Crystal record: W9Nb2 (C2/m)

W9Nb2 was built from Ta9Nb2 (C2/m; itself a constructed crystal) by replacing Ta by W.

Method
VASP relaxed the cell in r2SCAN, with PBE PAW potentials (Nb_sv, W_sv), a 500 eV cutoff, Gaussian smearing of 0.1 eV. A copy was also relaxed with the machine-learned potential PET-OMAD-S.

Computing times, on virtual CPUs of a shared Intel Xeon server
Method | k-points | One run
r2SCAN (VASP) | 7×7×6 | 4.5 min on 16 CPUs
PET-OMAD-S | n/a | under 1 s on 1 CPU
One run is the wall time to compute the 11-atom cell from scratch, at fixed geometry with those k-points, plus any analysis of its bands, orbitals and charges, which differs between methods.

The density of states is a broadened average over interpolated bands, and can be 20% or more from the value at the Fermi level itself.

Structure
The crystal is monoclinic (C2/m). Its primitive cell in POSCAR format:
W9Nb2
1.0
7.4873 -2.2568 0.0175
7.4873 2.2568 0.0175
-0.0136 0 5.2936
Nb W
2 9
Direct
0.3638 0.3638 0.8182
0.6362 0.6362 0.1818
0 0 0
0.0905 0.0905 0.4566
0.9095 0.9095 0.5434
0.1814 0.1814 0.907
0.8186 0.8186 0.093
0.2726 0.2726 0.3609
0.7274 0.7274 0.6391
0.4544 0.4544 0.2757
0.5456 0.5456 0.7243

Properties
Property | r2SCAN | PET-OMAD-S
Formation energy (eV/atom) | −0.053 | −0.031
Volume per atom (Å³) | 16.26 | 16.00
Bulk modulus (GPa) | n/a | 268
Density of states within 0.4 eV of E_F (states/eV per atom) | 0.38 | n/a

It has no band gap in r2SCAN, and the states at the Fermi level are mainly W d.

Stability
At 0 K, PET-OMAD-S finds no imaginary vibration in a supercell of 22 atoms.